Relaxed structures: P42/nmc HfO2(001) on Fm-3m CaTe(100)

8 cells of HfO2(001) on 5 of CaTe(100), with [1-10] along [01-3]; the film is strained by −0.2% and −0.2% in the plane and +0.3% along its normal. The learned potential PET-MAD placed the film on the substrate, for up to three pairs of terminations. DFT then relaxed up to 6 Å on each side of the interface, with the rest of the substrate held and the rest of the film rigid, and the same atoms of each slab alone.

The interface (30 Ca, 56 Hf, 112 O and 30 Te atoms), relaxed in r2SCAN+rVV10:
228
Lattice="4.497 8.994 0 -8.994 4.497 0 0 0 50.4" pbc="T T F"
Te -8.991 4.496 7.251
Te -4.494 4.496 7.251
Te 0.003 4.496 7.251
Te -4.494 8.993 7.251
Te 0.003 8.993 7.251
Ca -2.244 2.248 7.415
Ca -6.741 6.745 7.415
Ca -2.244 6.745 7.415
Ca 2.253 6.745 7.415
Ca -2.244 11.242 7.415
Te -2.246 2.25 10.508
Ca -8.987 4.5 10.456
Ca -4.49 4.5 10.456
Ca 0.007 4.5 10.456
Te -6.743 6.747 10.508
Te -2.246 6.747 10.508
Te 2.251 6.747 10.508
Ca -4.49 8.997 10.456
Ca 0.007 8.997 10.456
Te -2.246 11.244 10.508
Te 0 0 13.661
Ca -2.248 2.248 13.661
Te -4.497 4.497 13.661
Te 0 4.497 13.661
Ca -6.745 6.745 13.661
Ca -2.248 6.745 13.661
Ca 2.248 6.745 13.661
Te -4.497 8.994 13.661
Te 0 8.994 13.661
Ca -2.248 11.242 13.661
Ca 0 0 16.841
Te -2.248 2.248 16.841
Ca -4.497 4.497 16.841
Ca 0 4.497 16.841
Te -6.745 6.745 16.841
Te -2.248 6.745 16.841
Te 2.248 6.745 16.841
Ca -4.497 8.994 16.841
Ca 0 8.994 16.841
Te -2.248 11.242 16.841
Ca -6.734 6.706 19.944
Ca 2.224 6.729 19.946
Te -0.024 0.015 20.047
Ca -2.242 2.266 19.968
Te -4.492 8.975 19.965
Te 0.013 9.044 20.032
Ca -2.256 11.245 20.025
Te -0.017 4.45 20.099
Te -4.471 4.456 20.079
Ca -2.232 6.734 20.056
Te -6.717 6.624 23.017
Te 2.219 6.774 22.96
Ca -4.533 8.924 23.116
Te -2.234 6.797 23.204
Ca -0.085 9.008 23.242
Te -2.306 11.143 23.24
Ca -4.538 13.293 23.292
Ca -4.593 4.572 23.406
Ca 0.186 4.604 23.47
Te -2.345 2.409 23.841
O -0.021 0.821 25.296
O -4.385 8.621 25.433
O 1.155 3.36 25.471
O -3.642 5.188 25.518
O -0.611 9.452 25.508
O -6.2 4.175 25.566
O 0.217 6.209 25.582
O -5.101 11.759 25.627
Hf -7.221 5.898 25.952
Hf -1.33 11.318 26.262
Hf -2.696 3.726 26.363
Hf -3.813 6.973 26.442
Hf -0.237 7.87 26.632
Hf -4.691 10.172 26.647
Hf 0.809 4.725 26.769
Hf 3.528 8.872 26.756
O -3.979 2.489 27.171
O -5.632 6.568 27.213
O -1.062 4.234 27.34
O -2.046 7.284 27.408
O 1.589 8.443 27.359
O -2.882 10.642 27.355
O 2.581 5.269 27.608
O -8.226 5.066 27.713
O -1.646 1.591 28.008
O -6.05 3.582 28.129
O -3.273 5.084 28.084
O -4.179 8.474 28.135
O 1.216 3.175 28.245
O -0.692 9.335 28.23
O 0.264 6.305 28.279
O -5.127 11.868 28.256
Hf 1.077 10.03 28.892
Hf -1.461 5.505 29.049
Hf -5.899 7.788 29.027
Hf -3.303 12.352 29.059
Hf -2.418 8.889 29.202
Hf -0.118 2.076 29.27
Hf -4.677 4.358 29.298
Hf 2.091 6.667 29.269
O -4.049 2.594 30.113
O -0.815 3.904 30.11
O -5.352 6.114 30.076
O 1.451 8.464 30.119
O -3.094 10.629 30.118
O -1.914 7.138 30.15
O -6.377 9.396 30.184
O -8.562 4.842 30.256
O -1.727 1.629 30.708
O -6.285 3.84 30.715
O -3.091 4.926 30.726
O -4.074 8.326 30.736
O 0.513 6.136 30.777
O 3.525 7.143 30.812
O -7.579 7.161 30.75
O -0.981 9.397 30.805
Hf -2.392 3.283 31.755
Hf 0.981 4.407 31.755
Hf -6.889 5.532 31.755
Hf -3.516 6.656 31.755
Hf -0.144 7.78 31.755
Hf 3.229 8.904 31.755
Hf -4.641 10.029 31.755
Hf -1.268 11.153 31.755
O -4.078 2.72 32.796
O -0.706 3.844 32.796
O -8.575 4.968 32.796
O -5.203 6.092 32.796
O -1.83 7.217 32.796
O 1.543 8.341 32.796
O -6.327 9.465 32.796
O -2.954 10.589 32.796
O -1.829 1.596 33.298
O -6.326 3.845 33.298
O -2.954 4.969 33.298
O 0.419 6.093 33.298
O -7.451 7.218 33.298
O -4.078 8.342 33.298
O -0.705 9.466 33.298
O -5.202 11.715 33.298
Hf -0.144 2.158 34.339
Hf -4.641 4.407 34.339
Hf -1.268 5.531 34.339
Hf 2.105 6.655 34.339
Hf -5.765 7.779 34.339
Hf -2.392 8.904 34.339
Hf 0.981 10.028 34.339
Hf -3.516 12.277 34.339
O -4.077 2.721 35.38
O -0.704 3.845 35.38
O -8.574 4.97 35.38
O -5.201 6.094 35.38
O -1.828 7.218 35.38
O 1.544 8.342 35.38
O -6.325 9.466 35.38
O -2.953 10.591 35.38
O -1.831 1.596 35.883
O -6.328 3.844 35.883
O -2.955 4.969 35.883
O 0.417 6.093 35.883
O -7.452 7.217 35.883
O -4.08 8.341 35.883
O -0.707 9.466 35.883
O -5.204 11.714 35.883
Hf -2.392 3.283 36.922
Hf 0.981 4.407 36.922
Hf -6.889 5.532 36.922
Hf -3.516 6.656 36.922
Hf -0.144 7.78 36.922
Hf 3.229 8.904 36.922
Hf -4.641 10.029 36.922
Hf -1.268 11.153 36.922
O -4.077 2.716 37.937
O -0.704 3.84 37.937
O -8.574 4.965 37.937
O -5.201 6.089 37.937
O -1.828 7.213 37.937
O 1.545 8.337 37.937
O -6.325 9.462 37.937
O -2.952 10.586 37.937
O -1.827 1.593 38.533
O -6.324 3.842 38.533
O -2.951 4.966 38.533
O 0.421 6.09 38.533
O -7.448 7.215 38.533
O -4.076 8.339 38.533
O -0.703 9.463 38.533
O -5.2 11.712 38.533
Hf -0.144 2.158 39.535
Hf -4.641 4.406 39.535
Hf -1.268 5.53 39.535
Hf 2.104 6.654 39.535
Hf -5.765 7.779 39.535
Hf -2.392 8.903 39.535
Hf 0.98 10.027 39.535
Hf -3.517 12.276 39.535
O -4.055 2.727 40.511
O -0.683 3.851 40.511
O -8.552 4.975 40.511
O -5.18 6.1 40.511
O -1.807 7.224 40.511
O 1.566 8.348 40.511
O -6.304 9.472 40.511
O -2.931 10.597 40.511
O -1.802 1.604 41.239
O -6.299 3.852 41.239
O -2.926 4.977 41.239
O 0.447 6.101 41.239
O -7.423 7.225 41.239
O -4.05 8.349 41.239
O -0.677 9.474 41.239
O -5.174 11.722 41.239
Hf -2.369 3.289 42.177
Hf 1.004 4.413 42.177
Hf -6.866 5.538 42.177
Hf -3.493 6.662 42.177
Hf -0.12 7.786 42.177
Hf 3.252 8.91 42.177
Hf -4.617 10.035 42.177
Hf -1.245 11.159 42.177
O -4.055 2.732 43.124
O -0.683 3.856 43.124
O -8.552 4.98 43.124
O -5.18 6.104 43.124
O -1.807 7.229 43.124
O 1.566 8.353 43.124
O -6.304 9.477 43.124
O -2.931 10.601 43.124

The strained slab of P42/nmc HfO2(001) alone (56 Hf and 112 O atoms), relaxed in r2SCAN+rVV10:
168
Lattice="4.497 8.994 0 -8.994 4.497 0 0 0 30.72" pbc="T T F"
O -1.634 0.975 6.574
O -6.319 3.817 6.589
O -2.757 4.349 6.575
O 0.425 6.064 6.59
O -7.455 7.184 6.59
O -3.877 7.723 6.574
O -0.707 9.436 6.589
O -5.004 11.095 6.574
Hf -2.183 2.635 7.498
Hf 0.972 4.409 7.524
Hf -6.898 5.534 7.524
Hf -3.309 6.008 7.498
Hf -0.152 7.784 7.523
Hf 3.435 8.255 7.498
Hf -4.429 9.382 7.498
Hf -1.276 11.157 7.524
O -3.967 2.357 8.419
O -0.594 3.491 8.424
O -8.461 4.606 8.416
O -5.095 5.742 8.425
O -1.712 6.854 8.417
O 1.65 7.985 8.425
O -6.214 9.098 8.415
O -2.841 10.239 8.425
O -1.77 1.397 9.246
O -2.899 4.772 9.247
O -4.017 8.145 9.247
O -5.147 11.514 9.247
O -6.203 3.459 9.257
O 0.545 5.7 9.259
O -7.334 6.827 9.258
O -0.586 9.076 9.258
Hf -0.14 2.141 10.2
Hf -4.649 4.386 10.2
Hf -1.262 5.511 10.191
Hf 2.097 6.633 10.2
Hf -5.772 7.754 10.189
Hf -2.387 8.887 10.201
Hf 0.973 10.003 10.192
Hf -3.511 12.256 10.19
O -4.068 2.68 11.191
O -0.704 3.808 11.195
O -8.572 4.926 11.191
O -5.194 6.06 11.195
O -1.824 7.175 11.191
O 1.551 8.307 11.195
O -6.315 9.424 11.19
O -2.951 10.555 11.195
O -1.823 1.572 11.784
O -6.321 3.83 11.777
O -2.956 4.942 11.784
O 0.424 6.077 11.777
O -7.457 7.198 11.777
O -4.067 8.319 11.784
O -0.71 9.447 11.777
O -5.206 11.687 11.783
Hf -2.388 3.261 12.795
Hf 0.985 4.386 12.795
Hf -6.885 5.51 12.795
Hf -3.512 6.634 12.795
Hf -0.139 7.758 12.795
Hf 3.234 8.883 12.795
Hf -4.636 10.007 12.795
Hf -1.263 11.131 12.795
O -4.074 2.698 13.835
O -0.701 3.822 13.835
O -8.571 4.946 13.835
O -5.198 6.071 13.835
O -1.825 7.195 13.835
O 1.547 8.319 13.835
O -6.322 9.443 13.835
O -2.95 10.568 13.835
O -1.825 1.575 14.337
O -6.322 3.823 14.337
O -2.949 4.947 14.337
O 0.424 6.072 14.337
O -7.446 7.196 14.337
O -4.074 8.32 14.337
O -0.701 9.444 14.337
O -5.198 11.693 14.337
Hf -0.139 2.136 15.379
Hf -4.636 4.385 15.379
Hf -1.263 5.509 15.379
Hf 2.109 6.633 15.379
Hf -5.76 7.758 15.379
Hf -2.388 8.882 15.379
Hf 0.985 10.006 15.379
Hf -3.512 12.255 15.379
O -4.072 2.699 16.419
O -0.7 3.823 16.419
O -8.569 4.948 16.419
O -5.197 6.072 16.419
O -1.824 7.196 16.419
O 1.549 8.32 16.419
O -6.321 9.445 16.419
O -2.948 10.569 16.419
O -1.827 1.574 16.922
O -6.324 3.823 16.922
O -2.951 4.947 16.922
O 0.422 6.071 16.922
O -7.448 7.195 16.922
O -4.075 8.32 16.922
O -0.702 9.444 16.922
O -5.199 11.692 16.922
Hf -2.388 3.261 17.961
Hf 0.985 4.386 17.961
Hf -6.885 5.51 17.961
Hf -3.512 6.634 17.961
Hf -0.139 7.758 17.961
Hf 3.234 8.883 17.961
Hf -4.636 10.007 17.961
Hf -1.263 11.131 17.961
O -4.072 2.694 18.977
O -0.699 3.818 18.977
O -8.569 4.943 18.977
O -5.196 6.067 18.977
O -1.824 7.191 18.977
O 1.549 8.316 18.977
O -6.321 9.44 18.977
O -2.948 10.564 18.977
O -1.823 1.571 19.573
O -6.32 3.82 19.573
O -2.947 4.944 19.573
O 0.426 6.068 19.573
O -7.444 7.193 19.573
O -4.071 8.317 19.573
O -0.698 9.441 19.573
O -5.195 11.69 19.573
Hf -0.14 2.136 20.574
Hf -4.637 4.384 20.574
Hf -1.264 5.508 20.574
Hf 2.109 6.633 20.574
Hf -5.761 7.757 20.574
Hf -2.388 8.881 20.574
Hf 0.985 10.005 20.574
Hf -3.512 12.254 20.574
O -4.051 2.705 21.55
O -0.678 3.829 21.55
O -8.548 4.954 21.55
O -5.175 6.078 21.55
O -1.802 7.202 21.55
O 1.57 8.326 21.55
O -6.299 9.451 21.55
O -2.927 10.575 21.55
O -1.797 1.582 22.279
O -6.294 3.831 22.279
O -2.921 4.955 22.279
O 0.451 6.079 22.279
O -7.418 7.203 22.279
O -4.046 8.328 22.279
O -0.673 9.452 22.279
O -5.17 11.7 22.279
Hf -2.365 3.267 23.216
Hf 1.008 4.392 23.216
Hf -6.862 5.516 23.216
Hf -3.489 6.64 23.216
Hf -0.116 7.764 23.216
Hf 3.257 8.889 23.216
Hf -4.613 10.013 23.216
Hf -1.24 11.137 23.216
O -4.051 2.71 24.163
O -0.678 3.834 24.163
O -8.548 4.958 24.163
O -5.175 6.082 24.163
O -1.802 7.207 24.163
O 1.57 8.331 24.163
O -6.299 9.455 24.163
O -2.927 10.579 24.163
